Relaxed structures from a DFT study of the aqueous cleavage of the Si-N bond of Si(NH2)-NH at a corner of the cage Si4(NH)6, whose other corners bear H (a cluster model of silicon nitride) by HF2⁻; 3 further explicit waters

They can include metastable forms and fragments. Learned potentials proposed many of the starting structures.

The reactants' complex (2 F, 18 H, 7 N, 3 O and 4 Si atoms, charge -1, singlet), relaxed in B3LYP-D4 in a continuum of water:
34
pbc="F F F"
N -2.705 0.523 -0.007
Si -1.075 0.595 0.405
N -0.358 2.137 0.096
Si 1.325 2.319 0.585
N 1.472 1.776 2.231
Si 0.887 0.176 2.567
N 1.78 -0.892 1.497
Si 1.738 -0.487 -0.183
N 2.196 1.16 -0.374
N -0.027 -0.533 -0.593
N -0.763 0.09 2.021
F -1.151 -2.926 -0.423
F -0.382 -0.173 -3.192
O -1.925 -2.331 -2.907
O -0.447 2.423 -2.855
O 0.293 -3.477 1.69
H -3.318 -0.18 0.402
H -3.024 0.802 -0.933
H -0.963 2.909 0.394
H 1.772 3.707 0.399
H 1.231 2.485 2.928
H 1.038 -0.214 3.977
H 2.722 -1.125 1.826
H 2.477 -1.411 -1.052
H 2.406 1.462 -1.329
H -0.433 -1.514 -0.48
H -1.287 -0.73 2.34
H -0.144 -0.331 -1.635
H -1.675 -2.605 -1.991
H -1.376 -1.525 -3.073
H -0.414 2.437 -1.876
H -0.429 1.451 -3.062
H -0.293 -3.327 0.901
H 0.85 -2.673 1.705

The products' complex (2 F, 18 H, 7 N, 3 O and 4 Si atoms, charge -1, singlet), relaxed in B3LYP-D4 in a continuum of water:
34
pbc="F F F"
N -3.164 -0.119 0.128
Si -2.107 0.484 1.335
N -0.974 1.582 0.678
Si 0.71 1.788 1.065
N 0.956 0.951 2.561
Si 0.448 -0.704 2.555
N 1.361 -1.401 1.257
Si 2.459 -0.572 0.197
N 1.775 0.997 -0.033
N 2.649 -1.388 -1.313
N -1.262 -0.685 2.262
F -3.145 1.273 2.323
F -0.576 0.209 -2.83
O -0.761 -1.77 -1.141
O -2.755 1.533 -2.259
O 1.947 0.54 -3.416
H -2.792 -0.897 -0.421
H -4.135 -0.299 0.383
H -1.315 2.085 -0.144
H 1.015 3.231 1.143
H 0.699 1.477 3.398
H 0.694 -1.417 3.825
H 1.445 -2.419 1.261
H 3.834 -0.496 0.753
H 1.918 1.415 -0.952
H 1.859 -1.921 -1.678
H -1.806 -1.497 2.56
H 3.511 -1.915 -1.453
H -0.218 -1.579 -0.357
H -0.653 -0.988 -1.751
H -1.914 1.061 -2.508
H -3.034 1.065 -1.441
H 2.356 -0.071 -2.765
H 0.974 0.449 -3.221

An intermediate (2 F, 18 H, 7 N, 3 O and 4 Si atoms, charge -1, singlet), relaxed in B3LYP-D4 in a continuum of water:
34
pbc="F F F"
N -0.458 2.602 -0.263
Si 0.494 1.301 -0.922
N 2.248 1.194 -0.883
Si 3.055 -0.32 -0.657
N 2.221 -1.532 -1.596
Si 0.524 -1.728 -1.267
N 0.387 -2.131 0.418
Si 1.199 -1.035 1.458
N 2.846 -0.845 0.994
N 0.453 0.555 1.065
N -0.257 -0.19 -1.511
F 0.444 2.043 -2.471
F -2.3 -2.181 1.393
O -2.927 -0.857 -0.751
O -3.157 1.707 0.276
O -2.275 0.158 2.546
H -0.353 2.876 0.711
H -0.529 3.435 -0.845
H 2.66 1.746 -1.638
H 4.483 -0.217 -1.016
H 2.728 -2.42 -1.648
H -0.088 -2.754 -2.134
H -0.584 -2.303 0.744
H 1.036 -1.339 2.891
H 3.449 -0.412 1.697
H 0.908 1.297 1.608
H -0.488 -0.055 -2.499
H -2.299 -0.751 2.132
H -2.753 -1.403 0.069
H -3.202 0.812 -0.137
H -2.256 2.033 0.03
H -2.019 -0.587 -1.033
H -0.53 0.555 1.374
H -2.658 0.749 1.866

An intermediate (2 F, 18 H, 7 N, 3 O and 4 Si atoms, charge -1, singlet), relaxed in B3LYP-D4 in a continuum of water:
34
pbc="F F F"
N -2.242 -0.225 -1.408
Si -1.628 -0.306 0.22
N -0.284 -1.373 0.653
Si 0.908 -0.863 1.818
N 1.899 0.349 1.065
Si 1.042 1.77 0.632
N 0.186 2.414 1.979
Si -0.922 1.284 2.715
N 0.081 -0.082 3.134
N -2.078 0.769 1.536
N -0.259 1.165 -0.456
F -2.808 -1.492 0.61
F 3.141 -0.494 -1.364
O 1.503 0.67 -3.026
O -0.4 -1.497 -3.24
O 1.419 -2.437 -1.373
H -2.175 0.639 -1.942
H -3.157 -0.647 -1.557
H -0.677 -2.281 0.915
H 1.7 -2.021 2.277
H 2.474 0.008 0.27
H 1.864 2.776 -0.064
H -0.144 3.375 1.865
H -1.59 1.87 3.893
H 0.684 0.094 3.943
H -2.959 0.47 1.959
H -0.864 1.943 -0.74
H 0.793 -2.088 -0.691
H 0.853 -0.034 -3.229
H 2.155 0.237 -2.406
H -1.062 -1.122 -2.608
H 0.256 -1.942 -2.652
H 0.16 0.813 -1.327
H 2.133 -1.738 -1.399
